Relaxed structures from a DFT study of Fe on Si's site at the 30° Shockley partial in Si (Fd-3m)

They can include metastable forms and reference structures, such as a clean host or a free molecule. Learned potentials proposed many of the starting structures, and made any amorphous part.

The defect in the dipole's cell (FeSi575, charge +2, net moment 4 μB), relaxed in r2SCAN:
576
Lattice="20.5541 -18.8822 0.9265 19.5229 18.8822 -0.7957 0 0 15.3992" pbc="T T T"
Si 11.992 9.032 -0.325
Si 27.57 9.822 -0.261
Si 16.499 5.892 -0.155
Si 25.387 6.668 -0.17
Si 25.364 9.019 -0.184
Si 14.229 9.817 -0.21
Si 14.252 12.189 -0.198
Si 16.552 3.534 -0.086
Si 23.233 3.528 -0.066
Si 23.175 5.883 -0.124
Si 18.725 6.668 -0.126
Si 18.705 9.026 -0.145
Si 20.929 9.806 -0.139
Si 20.937 12.164 -0.113
Si 23.156 12.949 -0.138
Si 16.495 12.957 -0.127
Si 16.552 15.318 -0.054
Si 23.193 15.307 -0.07
Si 21.023 2.741 -0.045
Si 18.795 16.106 -0.028
Si 12.38 -0.409 0.141
Si 18.92 -0.396 0.083
Si 14.553 0.392 0.069
Si 21.128 0.386 0.065
Si 12.423 -2.776 0.266
Si 25.766 -2.751 0.252
Si 28.078 -6.673 0.394
Si 10.289 -6.033 0.437
Si 10.284 -3.724 0.436
Si 30.294 -3.473 0.412
Si 30.31 -5.858 0.487
Si 8.049 -6.727 0.555
Si 5.876 -2.771 0.665
Si 32.547 -2.711 0.682
Si 5.954 -0.39 0.842
Si 3.787 0.41 0.938
Si 39.536 -0.409 1.072
Si 37.34 0.4 1.116
Si 4.066 2.764 1.165
Si 6.334 3.53 1.241
Fe 32.833 -0.43 1.285
Si 6.38 5.896 1.32
Si 33.127 3.609 1.448
Si 33.138 5.947 1.49
Si 8.629 6.65 1.517
Si 28.708 6.71 1.619
Si 28.692 9.051 1.636
Si 10.877 9.847 1.572
Si 9.188 -0.622 1.714
Si 10.952 2.697 1.678
Si 30.94 2.817 1.691
Si 13.136 5.883 1.676
Si 26.511 5.891 1.743
Si 15.354 9.036 1.726
Si 24.254 9.798 1.748
Si 13.175 3.519 1.76
Si 26.56 3.536 1.799
Si 19.843 5.882 1.808
Si 15.366 6.672 1.753
Si 22.061 6.662 1.8
Si 22.038 9.018 1.783
Si 17.587 9.812 1.775
Si 24.254 12.149 1.77
Si 17.602 12.173 1.8
Si 19.832 12.954 1.818
Si 24.494 0.387 1.947
Si 17.681 2.746 1.861
Si 24.358 2.742 1.858
Si 19.9 3.526 1.869
Si 19.883 15.312 1.893
Si 22.109 16.107 1.875
Si 15.599 -0.398 2.042
Si 22.283 -0.401 1.981
Si 28.906 -0.382 1.973
Si 11.247 0.371 2.038
Si 17.806 0.392 2.004
Si 17.964 -16.115 2.102
Si 20.189 -15.32 2.081
Si 20.182 -3.534 2.113
Si 15.728 -2.753 2.129
Si 22.401 -2.755 2.118
Si 20.242 -12.962 2.158
Si 15.826 -12.157 2.21
Si 22.472 -12.18 2.171
Si 15.825 -9.807 2.235
Si 22.49 -9.819 2.2
Si 18.042 -9.026 2.197
Si 24.722 -9.043 2.244
Si 18.019 -6.672 2.182
Si 24.712 -6.679 2.221
Si 13.572 -5.905 2.245
Si 20.237 -5.891 2.171
Si 13.528 -3.551 2.193
Si 26.909 -3.53 2.215
Si 26.945 -5.895 2.297
Si 9.17 -2.881 2.327
Si 29.137 -2.714 2.292
Si 29.203 -9.849 2.398
Si 11.391 -9.066 2.354
Si 11.377 -6.727 2.373
Si 31.443 -6.649 2.449
Si 6.942 -5.956 2.496
Si 6.962 -3.617 2.542
Si 30.994 0.572 2.458
Si 33.679 -5.853 2.621
Si 33.711 -3.454 2.673
Si 7.257 0.369 2.692
Si 35.988 -2.747 2.791
Si 2.715 -0.407 2.854
Si 0.522 0.4 2.907
Si 36.172 -0.385 2.995
Si 33.992 0.499 3.174
Si 7.481 2.708 3.15
Si 34.197 2.834 3.36
Si 32.033 6.716 3.436
Si 9.751 3.436 3.535
Si 9.755 5.828 3.474
Si 11.992 9.036 3.523
Si 29.806 3.699 3.564
Si 29.796 6.013 3.553
Si 11.989 6.654 3.573
Si 14.224 9.836 3.629
Si 27.584 9.809 3.586
Si 14.238 12.215 3.639
Si 14.319 2.738 3.726
Si 27.662 2.762 3.729
Si 16.494 5.887 3.694
Si 23.185 5.882 3.723
Si 18.721 6.666 3.723
Si 25.397 6.671 3.674
Si 18.705 9.025 3.702
Si 25.37 9.023 3.663
Si 20.929 9.807 3.708
Si 20.943 12.167 3.733
Si 16.485 12.969 3.719
Si 23.166 12.951 3.708
Si 21.031 2.742 3.802
Si 16.545 3.528 3.765
Si 23.241 3.525 3.78
Si 16.531 15.331 3.793
Si 23.216 15.31 3.773
Si 18.774 16.11 3.823
Si 18.96 -0.395 3.92
Si 25.545 -0.404 3.915
Si 14.442 0.388 3.949
Si 21.168 0.387 3.901
Si 27.728 0.395 3.855
Si 21.276 -16.116 4.001
Si 23.518 -15.322 4.021
Si 19.06 -2.75 4.027
Si 12.229 -0.427 4.046
Si 16.895 -15.298 4.054
Si 23.579 -12.962 4.1
Si 16.922 -12.945 4.122
Si 19.143 -12.167 4.091
Si 19.15 -9.81 4.12
Si 21.375 -9.032 4.122
Si 21.355 -6.674 4.105
Si 16.906 -5.892 4.108
Si 23.582 -5.899 4.131
Si 16.85 -3.538 4.053
Si 23.53 -3.541 4.065
Si 12.417 -2.773 4.123
Si 25.753 -2.751 4.105
Si 25.821 -12.188 4.162
Si 25.847 -9.819 4.183
Si 14.716 -9.029 4.17
Si 14.695 -6.679 4.159
Si 28.095 -6.659 4.248
Si 12.51 -9.834 4.251
Si 28.087 -9.039 4.297
Si 10.247 -5.914 4.293
Si 30.332 -5.835 4.344
Si 10.226 -3.553 4.298
Si 30.345 -3.445 4.281
Si 8.047 -6.726 4.405
Si 5.918 -2.791 4.506
Si 32.623 -2.703 4.637
Si 6.133 -0.429 4.629
Si 3.924 0.392 4.738
Si 39.457 -0.403 4.931
Si 30.914 0.633 4.875
Si 37.248 0.406 4.989
Si 4.086 2.755 5.003
Si 32.974 -0.384 5.094
Si 6.348 3.52 5.074
Si 6.388 5.889 5.16
Si 33.126 3.648 5.301
Si 30.925 2.898 5.432
Si 33.138 5.976 5.353
Si 8.633 6.647 5.361
Si 10.876 9.844 5.422
Si 10.925 2.683 5.543
Si 13.128 5.872 5.527
Si 28.703 6.716 5.514
Si 28.691 9.055 5.508
Si 13.161 3.504 5.613
Si 26.504 5.898 5.6
Si 15.359 6.669 5.598
Si 22.064 6.662 5.645
Si 15.351 9.036 5.565
Si 22.038 9.017 5.63
Si 17.586 9.81 5.619
Si 24.254 9.795 5.596
Si 24.251 12.146 5.623
Si 17.604 12.172 5.639
Si 28.958 -0.363 5.748
Si 17.686 2.746 5.706
Si 24.35 2.744 5.716
Si 19.904 3.527 5.715
Si 26.549 3.544 5.65
Si 19.846 5.883 5.653
Si 19.835 12.954 5.661
Si 19.89 15.313 5.729
Si 22.117 16.108 5.711
Si 15.634 -0.399 5.847
Si 17.832 0.393 5.825
Si 24.458 0.388 5.836
Si 20.179 -15.321 5.938
Si 22.257 -0.401 5.856
Si 17.949 -16.115 5.966
Si 20.237 -12.961 6.011
Si 22.467 -12.176 6.024
Si 18.017 -6.669 6.037
Si 20.235 -5.89 6.024
Si 13.534 -3.555 6.041
Si 20.178 -3.534 5.966
Si 15.733 -2.753 5.97
Si 22.397 -2.756 5.971
Si 11.094 0.351 5.986
Si 15.831 -12.147 6.063
Si 15.827 -9.799 6.089
Si 22.49 -9.815 6.051
Si 18.043 -9.022 6.05
Si 24.723 -9.037 6.096
Si 24.717 -6.672 6.071
Si 13.578 -5.907 6.088
Si 26.951 -5.884 6.145
Si 26.919 -3.517 6.064
Si 29.154 -2.698 6.137
Si 29.204 -9.853 6.247
Si 11.39 -9.066 6.181
Si 11.379 -6.729 6.175
Si 31.446 -6.656 6.307
Si 9.146 -2.873 6.303
Si 6.937 -5.959 6.35
Si 6.945 -3.621 6.42
Si 33.688 -5.889 6.5
Si 33.725 -3.52 6.577
Si 2.766 -0.404 6.641
Si 7.096 0.396 6.641
Si 35.989 -2.761 6.662
Si 0.565 0.399 6.704
Si 36.16 -0.4 6.929
Si 9.146 -0.62 6.955
Si 7.451 2.724 7.019
Si 33.962 0.425 7.083
Si 34.162 2.787 7.194
Si 9.747 5.83 7.327
Si 32.028 6.731 7.297
Si 9.735 3.443 7.39
Si 29.844 3.568 7.424
Si 29.827 5.923 7.411
Si 11.985 6.65 7.423
Si 11.993 9.029 7.372
Si 27.57 9.822 7.437
Si 16.5 5.892 7.538
Si 25.386 6.67 7.528
Si 18.705 9.026 7.549
Si 25.364 9.02 7.515
Si 14.232 9.81 7.483
Si 14.258 12.178 7.495
Si 14.333 2.739 7.572
Si 27.659 2.769 7.576
Si 16.553 3.534 7.611
Si 23.231 3.529 7.632
Si 23.175 5.883 7.575
Si 18.726 6.668 7.57
Si 20.93 9.805 7.557
Si 20.938 12.164 7.581
Si 23.157 12.948 7.558
Si 16.499 12.951 7.568
Si 16.559 15.311 7.641
Si 23.194 15.306 7.625
Si 25.627 -0.397 7.748
Si 27.832 0.421 7.672
Si 21.022 2.742 7.654
Si 18.8 16.105 7.669
Si 21.289 -16.117 7.843
Si 12.381 -0.409 7.84
Si 18.92 -0.395 7.781
Si 14.555 0.391 7.768
Si 21.128 0.386 7.762
Si 16.862 -15.313 7.91
Si 23.528 -15.327 7.86
Si 23.584 -12.965 7.943
Si 19.135 -12.174 7.944
Si 16.842 -3.534 7.905
Si 23.534 -3.537 7.913
Si 19.052 -2.75 7.879
Si 16.912 -12.956 7.975
Si 25.826 -12.195 8.005
Si 19.15 -9.815 7.971
Si 25.848 -9.825 8.03
Si 14.71 -9.029 8.024
Si 21.374 -9.034 7.973
Si 14.684 -6.679 8.013
Si 21.358 -6.674 7.955
Si 16.896 -5.889 7.96
Si 23.584 -5.896 7.98
Si 12.424 -2.777 7.966
Si 25.76 -2.749 7.952
Si 12.494 -9.808 8.108
Si 28.086 -9.043 8.145
Si 28.09 -6.663 8.098
Si 10.29 -6.035 8.138
Si 10.284 -3.725 8.136
Si 30.328 -3.449 8.14
Si 30.324 -5.839 8.195
Si 8.049 -6.727 8.253
Si 5.877 -2.773 8.362
Si 32.598 -2.716 8.509
Si 5.954 -0.392 8.534
Si 3.787 0.41 8.625
Si 39.558 -0.411 8.76
Si 37.371 0.397 8.81
Si 4.066 2.763 8.862
Si 6.333 3.529 8.939
Si 32.823 -0.384 8.997
Si 6.379 5.894 9.018
Si 33.119 3.61 9.159
Si 33.136 5.948 9.197
Si 8.628 6.646 9.215
Si 28.699 6.726 9.33
Si 28.687 9.062 9.342
Si 10.877 9.837 9.27
Si 9.185 -0.622 9.411
Si 10.951 2.695 9.377
Si 30.911 2.873 9.379
Si 13.137 5.88 9.374
Si 26.505 5.899 9.447
Si 15.368 6.665 9.449
Si 15.359 9.025 9.419
Si 24.254 9.799 9.448
Si 13.175 3.517 9.459
Si 26.549 3.545 9.503
Si 19.843 5.884 9.507
Si 22.062 6.663 9.5
Si 22.037 9.018 9.482
Si 17.59 9.806 9.471
Si 24.253 12.15 9.469
Si 17.609 12.165 9.495
Si 19.837 12.95 9.515
Si 17.682 2.748 9.561
Si 24.351 2.745 9.56
Si 19.901 3.527 9.569
Si 19.89 15.308 9.589
Si 22.114 16.105 9.572
Si 15.601 -0.397 9.742
Si 22.273 -0.4 9.684
Si 28.835 -0.38 9.664
Si 11.246 0.37 9.737
Si 17.809 0.394 9.704
Si 24.477 0.39 9.654
Si 17.968 -16.117 9.804
Si 20.191 -15.321 9.78
Si 20.179 -3.535 9.813
Si 15.728 -2.751 9.829
Si 22.397 -2.755 9.817
Si 20.244 -12.963 9.858
Si 15.825 -12.157 9.915
Si 22.473 -12.181 9.87
Si 15.824 -9.807 9.938
Si 22.49 -9.82 9.9
Si 18.041 -9.027 9.898
Si 24.722 -9.043 9.944
Si 18.017 -6.672 9.883
Si 24.711 -6.68 9.921
Si 13.573 -5.903 9.947
Si 20.235 -5.891 9.871
Si 13.528 -3.549 9.894
Si 26.902 -3.53 9.916
Si 26.941 -5.894 9.996
Si 9.169 -2.881 10.026
Si 29.126 -2.71 9.996
Si 30.898 0.61 9.979
Si 29.202 -9.854 10.097
Si 11.389 -9.062 10.062
Si 11.376 -6.724 10.077
Si 31.451 -6.664 10.15
Si 6.943 -5.958 10.197
Si 6.961 -3.617 10.241
Si 33.7 -5.912 10.338
Si 33.748 -3.548 10.409
Si 7.252 0.367 10.389
Si 36.015 -2.78 10.499
Si 2.731 -0.409 10.546
Si 0.545 0.397 10.597
Si 36.297 -0.427 10.721
Si 34.133 0.374 10.835
Si 7.479 2.706 10.849
Si 34.204 2.753 11.029
Si 32.034 6.707 11.146
Si 9.749 3.432 11.234
Si 9.754 5.823 11.173
Si 11.993 9.026 11.222
Si 29.799 3.711 11.27
Si 29.792 6.021 11.26
Si 11.989 6.646 11.273
Si 14.233 9.802 11.333
Si 27.583 9.81 11.294
Si 14.259 12.166 11.343
Si 14.319 2.739 11.426
Si 27.658 2.767 11.428
Si 16.494 5.887 11.394
Si 23.184 5.883 11.425
Si 18.721 6.666 11.424
Si 25.395 6.674 11.379
Si 18.705 9.025 11.403
Si 25.368 9.025 11.366
Si 20.929 9.807 11.409
Si 20.944 12.166 11.434
Si 16.497 12.945 11.421
Si 23.166 12.95 11.409
Si 21.03 2.743 11.505
Si 16.545 3.528 11.466
Si 23.24 3.527 11.484
Si 16.553 15.303 11.498
Si 23.216 15.31 11.474
Si 18.791 16.101 11.524
Si 18.961 -0.393 11.623
Si 25.533 -0.401 11.622
Si 14.442 0.389 11.649
Si 21.168 0.389 11.608
Si 27.707 0.399 11.561
Si 21.28 -16.118 11.7
Si 23.52 -15.324 11.72
Si 19.06 -2.749 11.728
Si 12.228 -0.426 11.746
Si 16.885 -15.32 11.752
Si 16.92 -12.962 11.821
Si 23.58 -12.963 11.799
Si 19.139 -12.175 11.791
Si 19.148 -9.817 11.819
Si 21.372 -9.037 11.821
Si 21.352 -6.678 11.804
Si 16.905 -5.892 11.809
Si 23.577 -5.901 11.83
Si 16.85 -3.538 11.754
Si 23.523 -3.543 11.763
Si 12.416 -2.771 11.823
Si 25.742 -2.751 11.801
Si 25.821 -12.19 11.86
Si 25.846 -9.822 11.881
Si 14.716 -9.03 11.872
Si 14.694 -6.679 11.86
Si 28.092 -6.665 11.944
Si 12.512 -9.839 11.957
Si 28.085 -9.045 11.995
Si 10.245 -5.911 11.995
Si 30.33 -5.848 12.036
Si 10.224 -3.551 11.999
Si 30.342 -3.461 11.973
Si 8.046 -6.724 12.109
Si 5.918 -2.792 12.207
Si 32.628 -2.745 12.321
Si 6.133 -0.429 12.331
Si 3.923 0.39 12.442
Si 30.956 0.596 12.437
Si 39.519 -0.415 12.637
Si 33.01 -0.427 12.733
Si 37.334 0.392 12.687
Si 4.086 2.754 12.704
Si 6.347 3.518 12.774
Si 6.387 5.887 12.86
Si 33.145 3.583 12.986
Si 33.147 5.929 13.046
Si 30.939 2.848 13.098
Si 8.633 6.643 13.06
Si 10.875 9.835 13.12
Si 10.924 2.682 13.243
Si 13.127 5.871 13.229
Si 28.706 6.71 13.226
Si 28.692 9.051 13.214
Si 13.16 3.503 13.314
Si 26.505 5.897 13.303
Si 15.36 6.663 13.304
Si 22.063 6.663 13.347
Si 15.353 9.028 13.276
Si 22.036 9.018 13.332
Si 17.587 9.806 13.324
Si 24.252 9.797 13.299
Si 24.249 12.147 13.325
Si 17.608 12.167 13.348
Si 29 -0.366 13.409
Si 17.686 2.748 13.408
Si 24.354 2.743 13.419
Si 19.903 3.528 13.416
Si 26.554 3.543 13.354
Si 19.845 5.884 13.355
Si 19.838 12.951 13.365
Si 19.894 15.31 13.436
Si 22.12 16.107 13.415
Si 15.633 -0.398 13.547
Si 17.831 0.394 13.527
Si 24.466 0.388 13.549
Si 20.183 -15.322 13.637
Si 22.262 -0.401 13.564
Si 17.959 -16.123 13.661
Si 20.239 -12.963 13.71
Si 22.468 -12.178 13.723
Si 22.489 -9.817 13.75
Si 18.041 -9.028 13.749
Si 18.016 -6.673 13.737
Si 20.234 -5.893 13.724
Si 13.534 -3.554 13.741
Si 20.178 -3.536 13.666
Si 15.732 -2.753 13.67
Si 22.396 -2.756 13.672
Si 11.092 0.351 13.686
Si 15.829 -12.161 13.759
Si 15.825 -9.81 13.787
Si 24.722 -9.039 13.794
Si 24.714 -6.675 13.768
Si 13.577 -5.907 13.788
Si 26.947 -5.888 13.839
Si 26.908 -3.521 13.754
Si 29.141 -2.705 13.816
Si 29.202 -9.857 13.945
Si 11.39 -9.067 13.881
Si 11.379 -6.729 13.875
Si 31.443 -6.666 14
Si 9.144 -2.871 14.004
Si 6.935 -5.957 14.053
Si 6.944 -3.619 14.122
Si 33.695 -5.927 14.183
Si 33.737 -3.569 14.245
Si 7.093 0.397 14.345
Si 35.997 -2.779 14.35
Si 2.774 -0.405 14.354
Si 0.575 0.396 14.423
Si 36.212 -0.419 14.59
Si 9.144 -0.619 14.657
Si 7.451 2.725 14.72
Si 34.012 0.329 14.75
Si 34.161 2.722 14.898
Si 9.747 5.832 15.028
Si 32.035 6.714 14.982
Si 9.735 3.444 15.091
Si 29.876 3.514 15.118
Si 29.842 5.884 15.108
Si 11.985 6.652 15.125
Si 14.332 2.739 15.272
Si 27.675 2.757 15.272
Si 25.668 -0.398 15.449
Si 27.895 0.413 15.366
Si 21.289 -16.118 15.544
Si 16.855 -15.334 15.604
Si 23.529 -15.328 15.561
Si 23.583 -12.967 15.643
Si 19.132 -12.181 15.642
Si 16.842 -3.536 15.605
Si 23.537 -3.536 15.612
Si 19.052 -2.751 15.579
Si 16.908 -12.971 15.671
Si 25.825 -12.199 15.705
Si 19.147 -9.82 15.669
Si 25.844 -9.829 15.729
Si 14.71 -9.034 15.72
Si 21.372 -9.036 15.672
Si 14.684 -6.683 15.711
Si 21.358 -6.676 15.654
Si 16.896 -5.891 15.659
Si 23.586 -5.896 15.679
Si 12.496 -9.821 15.8
Si 28.082 -9.051 15.843
